Relaxed structures from a DFT study of Co on Ge's site at the 30° Shockley partial in Ge (Fd-3m)

They can include metastable forms and reference structures, such as a clean host or a free molecule. Learned potentials proposed many of the starting structures, and made any amorphous part.

The defect in the dipole's cell (CoGe575, net moment 1.3 μB), relaxed in r2SCAN:
576
Lattice="21.4749 -19.7064 0.976 20.3655 19.7064 -0.8394 0 0 16.0607" pbc="T T T"
Ge 12.512 9.43 -0.343
Ge 28.774 10.247 -0.276
Ge 17.223 6.149 -0.166
Ge 26.498 6.956 -0.184
Ge 19.523 9.42 -0.154
Ge 26.473 9.408 -0.197
Ge 14.85 10.248 -0.222
Ge 14.869 12.721 -0.204
Ge 21.946 2.86 -0.051
Ge 17.279 3.69 -0.095
Ge 24.251 3.682 -0.075
Ge 24.191 6.138 -0.135
Ge 19.546 6.961 -0.136
Ge 21.843 10.234 -0.149
Ge 21.849 12.694 -0.12
Ge 17.21 13.529 -0.133
Ge 24.165 13.512 -0.147
Ge 17.264 15.993 -0.054
Ge 24.203 15.971 -0.079
Ge 19.609 16.808 -0.03
Ge 19.749 -0.416 0.088
Ge 15.2 0.406 0.073
Ge 22.05 0.403 0.067
Ge 12.935 -0.43 0.154
Ge 12.97 -2.901 0.287
Ge 26.897 -2.868 0.266
Ge 29.327 -6.951 0.419
Ge 31.679 -3.592 0.433
Ge 10.747 -6.305 0.461
Ge 31.655 -6.085 0.514
Ge 10.74 -3.897 0.459
Ge 8.41 -7.027 0.584
Ge 6.14 -2.896 0.699
Ge 33.997 -2.641 0.741
Ge 6.203 -0.409 0.874
Ge 3.946 0.428 0.975
Ge 41.282 -0.426 1.114
Ge 38.993 0.411 1.167
Ge 4.233 2.887 1.205
Ge 6.602 3.689 1.281
Co 34.272 -0.383 1.404
Ge 6.65 6.157 1.369
Ge 34.575 3.752 1.506
Ge 34.585 6.191 1.547
Ge 8.999 6.946 1.578
Ge 11.347 10.285 1.634
Ge 13.711 6.141 1.743
Ge 29.967 6.998 1.681
Ge 29.946 9.439 1.699
Ge 9.6 -0.653 1.792
Ge 11.436 2.812 1.752
Ge 32.298 2.895 1.755
Ge 13.755 3.674 1.831
Ge 27.673 6.146 1.811
Ge 16.039 6.966 1.824
Ge 16.025 9.432 1.798
Ge 18.355 10.243 1.848
Ge 25.314 10.224 1.818
Ge 25.312 12.676 1.842
Ge 18.459 2.864 1.938
Ge 25.427 2.863 1.933
Ge 20.773 3.68 1.944
Ge 27.724 3.69 1.872
Ge 20.713 6.138 1.881
Ge 23.028 6.953 1.873
Ge 23.002 9.409 1.856
Ge 18.367 12.707 1.876
Ge 20.695 13.52 1.895
Ge 25.565 0.405 2.026
Ge 20.747 15.98 1.971
Ge 23.071 16.806 1.951
Ge 16.288 -0.419 2.134
Ge 23.261 -0.418 2.063
Ge 30.155 -0.381 2.054
Ge 11.749 0.384 2.134
Ge 18.588 0.409 2.092
Ge 18.763 -16.822 2.197
Ge 21.083 -15.988 2.176
Ge 21.071 -3.69 2.209
Ge 16.422 -2.876 2.226
Ge 23.385 -2.874 2.213
Ge 21.14 -13.529 2.254
Ge 16.525 -12.694 2.311
Ge 23.465 -12.71 2.266
Ge 16.526 -10.242 2.336
Ge 23.483 -10.247 2.298
Ge 18.837 -9.422 2.296
Ge 25.812 -9.433 2.343
Ge 18.814 -6.966 2.281
Ge 25.802 -6.968 2.322
Ge 14.173 -6.168 2.349
Ge 21.128 -6.148 2.269
Ge 14.129 -3.713 2.292
Ge 28.095 -3.681 2.315
Ge 28.131 -6.147 2.4
Ge 9.582 -3.01 2.433
Ge 30.416 -2.82 2.373
Ge 30.495 -10.273 2.507
Ge 11.898 -9.466 2.461
Ge 11.882 -7.026 2.481
Ge 32.374 0.523 2.486
Ge 32.839 -6.931 2.555
Ge 7.255 -6.22 2.61
Ge 35.171 -6.091 2.741
Ge 7.277 -3.78 2.653
Ge 35.189 -3.59 2.768
Ge 7.578 0.376 2.799
Ge 37.574 -2.862 2.926
Ge 2.829 -0.427 2.975
Ge 0.544 0.417 3.035
Ge 37.793 -0.398 3.14
Ge 35.511 0.493 3.216
Ge 7.803 2.825 3.271
Ge 35.705 2.93 3.494
Ge 10.178 6.085 3.622
Ge 33.435 7.003 3.575
Ge 10.174 3.588 3.684
Ge 31.122 3.853 3.698
Ge 31.103 6.266 3.696
Ge 12.512 6.947 3.721
Ge 12.513 9.434 3.67
Ge 28.791 10.231 3.735
Ge 17.217 6.143 3.849
Ge 26.51 6.962 3.825
Ge 26.48 9.414 3.815
Ge 14.844 10.27 3.782
Ge 14.854 12.753 3.791
Ge 14.95 2.856 3.883
Ge 28.883 2.88 3.88
Ge 17.273 3.682 3.922
Ge 24.259 3.68 3.936
Ge 24.202 6.137 3.878
Ge 19.54 6.958 3.879
Ge 19.522 9.419 3.858
Ge 21.844 10.235 3.864
Ge 21.856 12.696 3.891
Ge 17.201 13.538 3.88
Ge 24.176 13.513 3.865
Ge 24.225 15.973 3.93
Ge 28.924 0.41 4.016
Ge 21.954 2.862 3.961
Ge 17.249 16.002 3.955
Ge 19.592 16.813 3.988
Ge 19.797 -0.413 4.089
Ge 26.653 -0.418 4.086
Ge 15.076 0.403 4.121
Ge 22.098 0.406 4.067
Ge 22.219 -16.818 4.175
Ge 17.645 -15.967 4.232
Ge 24.558 -15.988 4.196
Ge 17.595 -3.696 4.233
Ge 24.565 -3.694 4.245
Ge 19.898 -2.87 4.205
Ge 12.768 -0.456 4.232
Ge 17.677 -13.515 4.3
Ge 24.622 -13.525 4.278
Ge 19.99 -12.697 4.27
Ge 26.961 -12.713 4.341
Ge 19.998 -10.239 4.301
Ge 22.317 -9.424 4.302
Ge 15.346 -6.976 4.344
Ge 22.296 -6.965 4.287
Ge 17.652 -6.151 4.29
Ge 24.618 -6.154 4.313
Ge 12.972 -2.904 4.309
Ge 26.883 -2.867 4.282
Ge 13.069 -10.271 4.437
Ge 26.989 -10.242 4.366
Ge 15.368 -9.427 4.354
Ge 29.339 -6.942 4.435
Ge 29.328 -9.427 4.486
Ge 10.701 -6.177 4.485
Ge 31.675 -6.077 4.528
Ge 10.684 -3.713 4.49
Ge 31.689 -3.58 4.456
Ge 8.407 -7.027 4.6
Ge 6.184 -2.927 4.704
Ge 34.081 -2.816 4.838
Ge 6.401 -0.459 4.819
Ge 4.099 0.407 4.937
Ge 32.296 0.642 5.023
Ge 41.198 -0.42 5.152
Ge 38.9 0.424 5.216
Ge 4.256 2.877 5.207
Ge 34.457 -0.389 5.267
Ge 6.617 3.68 5.275
Ge 6.659 6.151 5.373
Ge 34.582 3.796 5.512
Ge 32.288 3 5.641
Ge 34.589 6.226 5.571
Ge 9.004 6.943 5.588
Ge 11.346 10.28 5.649
Ge 29.961 7.003 5.743
Ge 29.946 9.443 5.739
Ge 11.405 2.794 5.782
Ge 13.738 3.656 5.85
Ge 13.701 6.129 5.761
Ge 27.666 6.153 5.833
Ge 16.031 6.962 5.835
Ge 16.02 9.432 5.802
Ge 25.314 10.221 5.833
Ge 18.465 2.865 5.949
Ge 27.713 3.699 5.879
Ge 20.716 6.139 5.892
Ge 23.03 6.953 5.882
Ge 23.001 9.408 5.868
Ge 18.354 10.24 5.858
Ge 18.37 12.704 5.88
Ge 25.307 12.672 5.862
Ge 20.699 13.52 5.903
Ge 30.251 -0.366 5.972
Ge 25.419 2.865 5.956
Ge 20.776 3.681 5.955
Ge 20.755 15.981 5.973
Ge 23.082 16.808 5.955
Ge 16.326 -0.421 6.099
Ge 23.23 -0.418 6.112
Ge 18.617 0.409 6.074
Ge 25.522 0.408 6.089
Ge 18.75 -16.815 6.226
Ge 21.077 -15.986 6.198
Ge 21.068 -3.69 6.227
Ge 16.427 -2.877 6.232
Ge 23.38 -2.873 6.231
Ge 21.134 -13.526 6.271
Ge 16.533 -12.682 6.324
Ge 23.46 -12.703 6.285
Ge 23.483 -10.24 6.314
Ge 18.84 -9.417 6.314
Ge 18.813 -6.963 6.302
Ge 25.808 -6.959 6.337
Ge 21.126 -6.147 6.288
Ge 14.135 -3.716 6.313
Ge 28.106 -3.663 6.328
Ge 11.577 0.358 6.256
Ge 16.529 -10.233 6.353
Ge 11.899 -9.468 6.449
Ge 25.814 -9.426 6.361
Ge 11.886 -7.031 6.445
Ge 14.179 -6.17 6.356
Ge 28.14 -6.134 6.412
Ge 30.439 -2.805 6.393
Ge 30.496 -10.277 6.521
Ge 32.836 -6.939 6.579
Ge 7.248 -6.227 6.631
Ge 9.55 -3.002 6.581
Ge 7.255 -3.789 6.701
Ge 35.18 -6.142 6.788
Ge 35.214 -3.67 6.869
Ge 2.889 -0.424 6.924
Ge 7.395 0.413 6.921
Ge 37.58 -2.878 6.959
Ge 0.598 0.417 6.995
Ge 37.746 -0.41 7.234
Ge 9.532 -0.649 7.253
Ge 7.766 2.846 7.304
Ge 35.447 0.449 7.374
Ge 35.658 2.914 7.496
Ge 10.168 6.087 7.641
Ge 33.432 7.018 7.601
Ge 10.155 3.593 7.706
Ge 31.158 3.71 7.722
Ge 31.138 6.168 7.717
Ge 12.506 6.943 7.738
Ge 12.513 9.427 7.685
Ge 26.498 6.959 7.845
Ge 26.473 9.409 7.833
Ge 14.852 10.242 7.802
Ge 28.775 10.246 7.752
Ge 14.876 12.712 7.819
Ge 14.965 2.855 7.894
Ge 28.871 2.893 7.89
Ge 17.28 3.69 7.933
Ge 24.191 6.139 7.895
Ge 17.223 6.151 7.859
Ge 19.546 6.961 7.891
Ge 19.523 9.421 7.871
Ge 21.844 10.235 7.879
Ge 21.849 12.695 7.906
Ge 17.217 13.52 7.893
Ge 24.166 13.512 7.881
Ge 24.204 15.97 7.948
Ge 29.064 0.444 7.982
Ge 21.945 2.861 7.979
Ge 24.25 3.684 7.954
Ge 17.276 15.982 7.971
Ge 19.617 16.808 7.999
Ge 19.749 -0.415 8.118
Ge 26.76 -0.41 8.076
Ge 15.201 0.406 8.103
Ge 22.049 0.405 8.097
Ge 22.234 -16.818 8.183
Ge 24.572 -15.991 8.199
Ge 19.89 -2.871 8.222
Ge 12.936 -0.43 8.184
Ge 17.614 -15.981 8.256
Ge 17.663 -13.523 8.321
Ge 24.628 -13.528 8.285
Ge 19.981 -12.705 8.288
Ge 19.996 -10.245 8.316
Ge 22.316 -9.425 8.319
Ge 22.3 -6.965 8.301
Ge 17.641 -6.149 8.308
Ge 24.623 -6.149 8.328
Ge 17.586 -3.692 8.251
Ge 24.57 -3.688 8.258
Ge 12.97 -2.902 8.317
Ge 26.892 -2.865 8.297
Ge 26.968 -12.723 8.35
Ge 26.99 -10.249 8.379
Ge 15.362 -9.429 8.373
Ge 15.334 -6.978 8.363
Ge 13.05 -10.244 8.46
Ge 29.326 -9.431 8.5
Ge 29.331 -6.946 8.452
Ge 10.749 -6.306 8.493
Ge 10.741 -3.898 8.49
Ge 31.667 -3.591 8.488
Ge 8.411 -7.027 8.614
Ge 31.665 -6.088 8.55
Ge 6.141 -2.898 8.727
Ge 34.041 -2.83 8.887
Ge 6.202 -0.411 8.899
Ge 3.945 0.428 8.997
Ge 41.298 -0.427 9.136
Ge 39.016 0.416 9.196
Ge 4.234 2.885 9.234
Ge 6.602 3.687 9.31
Ge 34.27 -0.389 9.389
Ge 6.649 6.155 9.399
Ge 34.569 3.762 9.55
Ge 34.586 6.202 9.585
Ge 8.998 6.941 9.608
Ge 29.96 7.011 9.72
Ge 29.944 9.449 9.735
Ge 11.347 10.272 9.665
Ge 9.599 -0.654 9.821
Ge 11.435 2.811 9.782
Ge 32.264 2.993 9.772
Ge 13.712 6.139 9.772
Ge 27.668 6.154 9.845
Ge 16.027 9.425 9.825
Ge 25.314 10.225 9.849
Ge 13.755 3.673 9.86
Ge 27.715 3.699 9.905
Ge 20.713 6.14 9.911
Ge 16.04 6.961 9.852
Ge 23.028 6.954 9.903
Ge 23.001 9.41 9.885
Ge 18.357 10.237 9.876
Ge 18.372 12.699 9.904
Ge 25.311 12.677 9.871
Ge 20.699 13.517 9.924
Ge 18.459 2.866 9.968
Ge 25.421 2.866 9.965
Ge 20.774 3.682 9.975
Ge 20.751 15.977 10.001
Ge 23.075 16.805 9.98
Ge 23.253 -0.417 10.097
Ge 30.099 -0.393 10.069
Ge 18.589 0.41 10.123
Ge 25.553 0.409 10.062
Ge 18.766 -16.818 10.231
Ge 21.087 -15.988 10.206
Ge 21.068 -3.69 10.239
Ge 23.381 -2.873 10.243
Ge 16.289 -0.418 10.165
Ge 11.748 0.383 10.164
Ge 21.14 -13.528 10.284
Ge 16.527 -12.69 10.346
Ge 23.466 -12.71 10.297
Ge 23.483 -10.247 10.329
Ge 18.837 -9.421 10.327
Ge 18.814 -6.966 10.312
Ge 21.127 -6.147 10.3
Ge 14.129 -3.711 10.324
Ge 28.087 -3.679 10.347
Ge 16.422 -2.875 10.257
Ge 16.526 -10.24 10.369
Ge 25.812 -9.433 10.374
Ge 25.801 -6.968 10.352
Ge 14.173 -6.166 10.38
Ge 28.129 -6.146 10.432
Ge 30.409 -2.823 10.427
Ge 32.254 0.635 10.41
Ge 30.494 -10.278 10.538
Ge 11.898 -9.464 10.5
Ge 11.882 -7.024 10.516
Ge 9.581 -3.011 10.463
Ge 32.842 -6.948 10.594
Ge 7.255 -6.222 10.641
Ge 7.276 -3.781 10.683
Ge 35.192 -6.162 10.794
Ge 7.575 0.375 10.827
Ge 35.235 -3.696 10.875
Ge 37.607 -2.899 10.965
Ge 2.838 -0.428 11.001
Ge 0.557 0.414 11.062
Ge 37.9 -0.441 11.192
Ge 35.64 0.383 11.319
Ge 7.801 2.823 11.3
Ge 35.701 2.869 11.501
Ge 33.438 6.994 11.62
Ge 10.173 3.584 11.714
Ge 31.11 3.873 11.749
Ge 10.176 6.081 11.652
Ge 31.098 6.281 11.737
Ge 12.514 9.425 11.703
Ge 12.511 6.94 11.752
Ge 26.478 9.417 11.848
Ge 14.851 10.241 11.82
Ge 28.79 10.232 11.773
Ge 14.871 12.711 11.842
Ge 14.95 2.856 11.913
Ge 28.876 2.886 11.91
Ge 17.216 6.144 11.88
Ge 24.201 6.139 11.91
Ge 19.54 6.958 11.91
Ge 26.508 6.965 11.861
Ge 19.522 9.419 11.89
Ge 21.843 10.235 11.896
Ge 21.856 12.695 11.923
Ge 17.211 13.515 11.914
Ge 24.176 13.513 11.896
Ge 21.953 2.863 11.994
Ge 17.272 3.682 11.954
Ge 24.259 3.682 11.971
Ge 17.264 15.975 12.002
Ge 24.225 15.973 11.962
Ge 19.602 16.805 12.021
Ge 19.797 -0.412 12.122
Ge 26.651 -0.415 12.12
Ge 22.097 0.407 12.103
Ge 28.92 0.416 12.052
Ge 22.221 -16.82 12.206
Ge 24.56 -15.989 12.226
Ge 19.898 -2.87 12.236
Ge 15.075 0.403 12.152
Ge 17.635 -15.988 12.266
Ge 17.672 -13.53 12.333
Ge 24.622 -13.527 12.308
Ge 19.986 -12.706 12.301
Ge 19.994 -10.246 12.331
Ge 22.314 -9.429 12.332
Ge 22.294 -6.969 12.317
Ge 17.651 -6.152 12.321
Ge 24.615 -6.155 12.343
Ge 17.595 -3.696 12.264
Ge 24.559 -3.696 12.274
Ge 12.971 -2.903 12.34
Ge 26.874 -2.866 12.313
Ge 12.767 -0.455 12.262
Ge 26.96 -12.716 12.372
Ge 26.988 -10.245 12.396
Ge 15.368 -9.427 12.387
Ge 15.345 -6.976 12.376
Ge 13.071 -10.277 12.475
Ge 29.326 -9.432 12.516
Ge 29.336 -6.948 12.465
Ge 10.699 -6.174 12.518
Ge 10.682 -3.71 12.522
Ge 31.691 -3.597 12.496
Ge 8.406 -7.025 12.634
Ge 31.673 -6.091 12.561
Ge 6.184 -2.927 12.735
Ge 34.084 -2.853 12.88
Ge 6.401 -0.459 12.851
Ge 4.098 0.406 12.97
Ge 32.346 0.612 12.982
Ge 41.238 -0.43 13.19
Ge 4.256 2.875 13.239
Ge 34.497 -0.435 13.33
Ge 38.957 0.41 13.258
Ge 6.616 3.678 13.306
Ge 6.659 6.149 13.403
Ge 34.604 3.731 13.552
Ge 34.6 6.179 13.602
Ge 9.003 6.939 13.618
Ge 32.3 2.967 13.655
Ge 11.345 10.273 13.68
Ge 11.404 2.794 13.813
Ge 13.7 6.128 13.794
Ge 29.964 6.999 13.789
Ge 16.023 9.424 13.844
Ge 29.947 9.44 13.777
Ge 13.738 3.656 13.882
Ge 27.717 3.698 13.917
Ge 20.715 6.14 13.924
Ge 27.666 6.152 13.866
Ge 16.032 6.957 13.871
Ge 23.029 6.954 13.915
Ge 23 9.409 13.9
Ge 18.355 10.236 13.894
Ge 25.312 10.222 13.866
Ge 18.372 12.699 13.923
Ge 25.306 12.672 13.894
Ge 20.701 13.517 13.937
Ge 30.283 -0.375 13.977
Ge 18.464 2.866 13.981
Ge 25.422 2.864 13.989
Ge 20.776 3.682 13.988
Ge 20.757 15.977 14.011
Ge 23.083 16.807 13.988
Ge 16.325 -0.42 14.13
Ge 23.236 -0.418 14.145
Ge 18.615 0.41 14.106
Ge 25.531 0.407 14.128
Ge 21.077 -15.989 14.228
Ge 18.754 -16.824 14.258
Ge 21.134 -13.529 14.303
Ge 23.46 -12.705 14.315
Ge 23.482 -10.243 14.344
Ge 18.838 -9.423 14.344
Ge 18.812 -6.967 14.332
Ge 21.125 -6.149 14.318
Ge 14.134 -3.715 14.344
Ge 21.067 -3.691 14.258
Ge 16.426 -2.877 14.263
Ge 23.379 -2.874 14.263
Ge 11.575 0.358 14.287
Ge 16.533 -12.694 14.356
Ge 16.527 -10.242 14.384
Ge 25.813 -9.428 14.391
Ge 25.806 -6.962 14.365
Ge 14.178 -6.17 14.387
Ge 28.137 -6.137 14.441
Ge 28.099 -3.666 14.351
Ge 30.431 -2.816 14.423
Ge 11.898 -9.469 14.481
Ge 11.886 -7.03 14.475
Ge 30.494 -10.281 14.552
Ge 32.834 -6.948 14.613
Ge 9.549 -3 14.612
Ge 7.246 -6.225 14.664
Ge 7.254 -3.787 14.733
Ge 35.181 -6.162 14.815
Ge 35.201 -3.7 14.92
Ge 37.574 -2.891 14.983
Ge 2.894 -0.424 14.964
Ge 0.605 0.414 15.04
Ge 7.393 0.413 14.954
Ge 37.76 -0.423 15.236
Ge 9.53 -0.647 15.286
Ge 7.766 2.847 15.335
Ge 35.434 0.293 15.531
Ge 35.659 2.808 15.541
Ge 33.438 7.002 15.622
Ge 10.155 3.594 15.737
Ge 10.168 6.088 15.672
Ge 31.152 6.131 15.748
Ge 31.19 3.659 15.766
Ge 12.505 6.945 15.77
Ge 14.965 2.856 15.926
Ge 28.887 2.883 15.919
Ge 29.111 0.437 16.016
Ge 26.792 -0.413 16.106
Ge 22.233 -16.82 16.215
Ge 24.571 -15.993 16.23
Ge 17.595 -16.005 16.285
Ge 24.627 -13.53 16.316
Ge 19.977 -12.713 16.319
Ge 19.994 -10.251 16.347
Ge 22.315 -9.428 16.349
Ge 22.3 -6.967 16.331
Ge 17.64 -6.151 16.337
Ge 17.586 -3.694 16.281
Ge 24.572 -3.688 16.288
Ge 19.89 -2.872 16.253
Ge 17.659 -13.542 16.351
Ge 26.966 -12.725 16.381
Ge 26.988 -10.252 16.409
Ge 15.362 -9.433 16.401
Ge 15.334 -6.981 16.392
Ge 24.624 -6.15 16.357
Ge 13.052 -10.255 16.483
Ge 29.323 -9.435 16.529
